Relaxed surfaces of Cu2ZrBr6 (R-3)

Miller indices refer to the conventional cell with roughly a = 6.8 Å, c = 20.4 Å. A slab's termination, or an adsorbate's site, needn't be the most stable one. Unless it was free, the lattice is the bulk crystal's, which may come from another functional.

A (0001) slab (18 Br, 6 Cu and 3 Zr atoms), relaxed in r2SCAN+rVV10:
27
Lattice="6.6422 0 0 -3.3211 5.7523 0 0 0 30.6442" pbc="T T F"
Br -0.989 1.892 7.469
Br 2.177 3.949 7.469
Br -1.188 5.663 7.469
Cu 3.321 1.917 7.82
Zr 0 0 9.018
Cu 0 3.835 10.458
Br 4.518 0.103 10.601
Br 1.152 1.788 10.601
Br 4.294 3.861 10.601
Br -1.156 2.044 13.759
Br 2.129 3.729 13.759
Br -0.973 5.732 13.759
Cu 0 0 13.911
Zr 0 3.835 15.322
Cu 3.321 1.917 16.733
Br 0.973 1.938 16.885
Br -2.129 3.941 16.885
Br 1.156 5.626 16.885
Br 2.17 0.129 20.043
Br 5.445 1.814 20.043
Br 2.348 3.809 20.043
Cu 0 3.835 20.186
Zr 3.321 1.917 21.626
Cu 0 0 22.824
Br 4.31 0.025 23.176
Br 1.188 2.007 23.176
Br 4.465 3.72 23.176
